Relaxed structures: P21/c MoO2(010) on R-3 In6WO12(0001)

3 cells of MoO2(010) on 1 of In6WO12(0001), with [10-1] along [11-20]; the film is strained by −0.7% and −2.8% in the plane and +2.1% along its normal. The learned potential PET-MAD placed the film on the substrate, for up to three pairs of terminations. DFT then relaxed up to 6 Å on each side of the interface, with the rest of the substrate held and the rest of the film rigid, and the same atoms of each slab alone.

The interface (42 In, 30 Mo, 144 O and 7 W atoms), relaxed in r2SCAN+rVV10:
223
Lattice="9.4966 0 0 -4.7483 8.2243 0 0 0 48" pbc="T T F"
O 0.8 1.418 7.354
O -3.926 6.826 7.352
O 3.121 8.218 7.351
O 4.019 0.945 7.791
O 6.669 3.01 7.792
O 3.556 4.273 7.792
W -0.002 0.002 8.174
In 6.158 1.032 8.261
In 2.56 2.374 8.263
In 5.523 4.821 8.26
In -0.98 3.371 8.7
In 2.317 5.691 8.702
In -1.34 7.387 8.701
O 1.05 3.849 8.848
O -1.943 5.39 8.845
O 0.891 7.212 8.846
O 1.649 0.221 9.466
O 8.487 1.318 9.468
O 4.113 6.69 9.466
O 5.621 1.386 10.34
O 3.136 2.664 10.341
O 5.486 4.176 10.339
O -0.857 3.708 10.866
O 1.967 5.63 10.869
O -1.109 7.113 10.868
In 1.323 3.699 11.181
In -2.208 5.228 11.181
In 0.884 7.524 11.181
W 4.748 2.743 11.423
In 2.179 0.272 11.568
In 8.172 1.753 11.57
In 3.894 6.205 11.568
O 0.847 1.809 11.951
O -3.605 6.588 11.951
O 2.759 8.055 11.951
O 4.088 1.276 12.446
O 6.347 2.902 12.446
O 3.809 4.046 12.446
O 0.939 4.178 13.309
O -1.599 5.322 13.309
O 0.66 6.948 13.309
O 1.984 0.163 13.82
O 8.363 1.636 13.82
O 3.898 6.425 13.82
In 0.864 2.054 14.172
In -3.401 6.449 14.172
In 2.537 7.945 14.172
W 0 5.483 14.369
In 3.885 0.687 14.565
In 6.959 3.021 14.565
In 3.401 4.517 14.565
O 5.882 1.105 14.917
O 2.764 2.578 14.917
O 5.599 4.541 14.917
O -0.66 4.018 15.429
O 1.599 5.644 15.429
O -0.939 6.787 15.429
O 0.66 1.465 16.291
O -3.809 6.92 16.291
O 3.149 8.063 16.291
O 3.898 0.942 16.803
O 6.732 2.905 16.803
O 3.615 4.378 16.803
In 6.096 0.966 17.155
In 2.537 2.462 17.155
In 5.612 4.796 17.155
W 0 0 17.351
In -0.864 3.428 17.548
In 2.211 5.762 17.548
In -1.347 7.258 17.548
O 1.133 3.846 17.9
O -1.984 5.319 17.9
O 0.851 7.283 17.9
O 1.599 0.161 18.412
O 8.558 1.304 18.412
O 4.088 6.759 18.412
O 5.687 1.437 19.274
O 3.149 2.58 19.274
O 5.408 4.207 19.274
O -0.851 3.683 19.785
O 1.984 5.646 19.785
O -1.133 7.119 19.785
In 1.347 3.708 20.138
In -2.211 5.204 20.138
In 0.864 7.537 20.138
W 4.748 2.741 20.334
In 2.211 0.279 20.531
In 8.149 1.775 20.531
In 3.885 6.17 20.531
O 0.851 1.8 20.883
O -3.615 6.588 20.883
O 2.764 8.061 20.883
O 4.088 1.276 21.394
O 6.347 2.902 21.394
O 3.809 4.046 21.394
O -1.569 5.452 22.214
O 0.755 6.889 22.198
O 1.015 4.163 22.269
O 8.363 1.579 22.694
O 1.984 0.182 22.817
O 3.869 6.395 22.772
In 0.831 2.076 23.138
In -3.437 6.443 23.067
In 2.545 7.919 23.114
W 0.001 5.531 23.273
In 6.953 2.918 23.498
In 3.371 4.474 23.535
In 3.887 0.743 23.619
O 5.6 4.482 23.776
O 5.925 1.036 23.867
O 2.695 2.542 24.07
O -0.719 4.038 24.193
O 1.594 5.544 24.411
O -0.783 6.886 24.368
O -0.144 1.611 25.139
O 5.439 6.784 25.133
O 2.991 7.755 25.562
O 6.849 2.848 25.703
O 3.721 4.397 25.849
In 5.803 4.754 25.947
O 1.913 0.477 26.02
O 4.281 1.05 25.981
W 0.098 0.022 26.173
In 6.285 0.939 26.317
In 2.754 2.506 26.309
In -0.705 3.448 26.276
O -1.742 5.297 26.518
In 2.199 5.797 26.451
In -1.31 7.307 26.528
O 1.097 3.974 27.087
O 0.594 7.002 27.326
O 0.11 1.507 27.634
O 4.725 7.263 27.674
O 5.767 5.214 28.063
O 6.046 2.587 28.207
O 7.119 0.252 28.256
O 2.727 2.542 28.435
O -2.377 7.982 28.509
O 2.474 5.54 28.552
Mo 1.25 1.498 29.193
Mo 1.267 6.993 29.238
Mo 1.441 3.905 29.269
Mo -3.52 6.722 29.298
Mo 5.837 4.041 29.506
Mo 6.077 1.179 29.574
O 0.232 5.41 30.074
O 0.088 2.757 30.196
O -4.547 8.084 30.232
O 0.03 8.189 30.305
O 4.856 2.625 30.39
O 4.762 5.444 30.357
O -2.239 4.057 30.643
O 2.363 1.296 30.824
O -2.204 6.702 30.804
O 2.42 6.851 30.812
O 7.372 1.274 30.907
O 2.537 3.985 30.882
Mo -1.037 5.276 31.708
Mo 3.49 0.032 31.844
Mo 3.582 2.469 31.843
Mo -1.12 2.838 31.811
Mo 3.693 7.976 31.808
Mo 3.512 5.541 31.862
O -0.1 1.349 32.739
O -0.128 6.79 32.732
O 0.06 4.02 32.821
O 4.572 4.053 32.785
O 4.723 1.21 32.877
O 4.755 6.714 32.877
O -2.361 5.36 33.203
O 2.403 8.103 33.25
O 2.381 2.624 33.284
O 7 2.695 33.298
O 2.232 5.438 33.345
O -2.524 8.166 33.346
Mo 6.052 1.14 34.321
Mo 1.165 1.431 34.251
Mo 1.304 3.881 34.321
Mo 5.914 4.172 34.251
Mo -3.445 6.623 34.321
Mo 1.165 6.914 34.251
O 5.009 2.623 35.289
O 0.261 5.364 35.289
O -4.487 8.106 35.289
O 0.122 2.686 35.377
O 4.87 5.427 35.377
O 0.122 8.169 35.377
O 2.479 1.328 35.711
O -2.269 4.07 35.711
O 2.479 6.811 35.711
O 7.371 1.248 35.822
O 2.623 3.99 35.822
O -2.126 6.731 35.822
Mo 3.678 2.514 36.718
Mo -1.07 5.255 36.718
Mo 3.678 7.997 36.718
Mo 3.569 0.063 36.776
Mo -1.179 2.804 36.776
Mo 3.569 5.545 36.776
O -0.137 1.329 37.805
O 4.612 4.07 37.805
O -0.137 6.812 37.805
O 4.745 1.247 37.872
O -0.003 3.989 37.872
O 4.745 6.73 37.872
O 2.425 2.611 38.291
O -2.323 5.352 38.291
O 2.426 8.093 38.291
O 7.071 2.679 38.374
O 2.323 5.421 38.374
O -2.426 8.162 38.374
Mo 5.999 1.166 39.241
Mo 1.154 1.355 39.159
Mo 1.251 3.908 39.241
Mo 5.903 4.097 39.159
Mo -3.498 6.649 39.241
Mo 1.154 6.838 39.159
O 5.421 2.653 40.319
O 0.673 5.394 40.319
O -4.075 8.136 40.319
O 1.128 2.596 40.606
O 5.876 5.338 40.606
O 1.128 8.079 40.606

The strained slab of P21/c MoO2(010) alone (30 Mo and 60 O atoms), relaxed in r2SCAN+rVV10:
90
Lattice="9.4966 0 0 -4.7483 8.2243 0 0 0 25.92" pbc="T T F"
O 1.603 2.64 6.792
O 6.362 2.591 6.803
O 1.616 5.332 6.804
O 6.352 5.381 6.793
O -3.134 8.073 6.804
O 1.603 8.122 6.792
Mo 1.178 1.247 8.061
Mo 6.029 1.232 8.131
Mo 1.281 3.973 8.132
Mo 5.926 3.988 8.061
Mo -3.467 6.715 8.131
Mo 1.178 6.73 8.061
O 4.709 2.562 8.739
O -0.039 5.303 8.739
O 4.709 8.045 8.739
O -0.042 2.655 8.781
O 4.707 5.397 8.782
O -0.041 8.139 8.782
O 2.379 1.244 9.45
O 7.304 1.232 9.509
O 2.556 3.973 9.509
O 7.127 3.985 9.45
O -2.193 6.715 9.509
O 2.379 6.726 9.45
Mo 3.574 0.014 10.514
Mo 3.649 2.44 10.469
Mo -1.174 2.756 10.514
Mo -1.099 5.182 10.469
Mo 3.574 5.497 10.514
Mo 3.649 7.923 10.469
O -0.092 1.265 11.374
O 4.656 4.006 11.374
O -0.092 6.748 11.374
O 4.806 1.193 11.488
O 0.057 3.934 11.488
O 4.806 6.676 11.488
O 2.416 2.574 11.91
O -2.333 5.315 11.91
O 2.416 8.057 11.91
O 7.025 2.647 11.987
O 2.277 5.388 11.987
O -2.472 8.13 11.987
Mo 1.19 1.384 12.916
Mo 5.939 4.125 12.916
Mo 1.19 6.867 12.916
Mo 6.077 1.093 12.986
Mo 1.328 3.834 12.986
Mo -3.42 6.576 12.986
O 0.147 2.639 14.042
O 5.034 2.576 13.955
O 0.285 5.317 13.955
O 4.895 5.38 14.042
O -4.463 8.059 13.955
O 0.147 8.122 14.042
O 2.504 1.281 14.376
O -2.244 4.023 14.376
O 2.504 6.764 14.376
O 7.396 1.201 14.488
O 2.647 3.942 14.488
O -2.101 6.684 14.488
Mo 3.594 0.015 15.441
Mo 3.703 2.467 15.383
Mo -1.154 2.757 15.441
Mo -1.045 5.208 15.383
Mo 3.594 5.498 15.441
Mo 3.703 7.95 15.383
O 4.77 1.2 16.538
O -0.112 1.282 16.47
O 0.021 3.942 16.538
O 4.636 4.023 16.47
O 4.77 6.683 16.538
O -0.112 6.765 16.47
O 2.45 2.563 16.956
O 7.096 2.632 17.04
O -2.298 5.305 16.956
O 2.347 5.374 17.04
O 2.45 8.046 16.956
O -2.401 8.115 17.04
Mo 1.179 1.308 17.825
Mo 5.927 4.05 17.825
Mo 1.179 6.791 17.825
Mo 6.024 1.119 17.906
Mo 1.276 3.861 17.906
Mo -3.473 6.602 17.906
O 5.446 2.606 18.985
O 0.698 5.347 18.985
O -4.051 8.089 18.985
O 1.153 2.549 19.271
O 5.901 5.291 19.271
O 1.153 8.032 19.271
